Relaxed crystal structures

FeGe (P213), relaxed in PBE:
{"group": "P2_13", "cell": {"a": 4.664}, "sites": [["Fe", "4a", 0.1347, 0.1347, 0.1347], ["Ge", "4a", 0.8416, 0.8416, 0.8416]]}
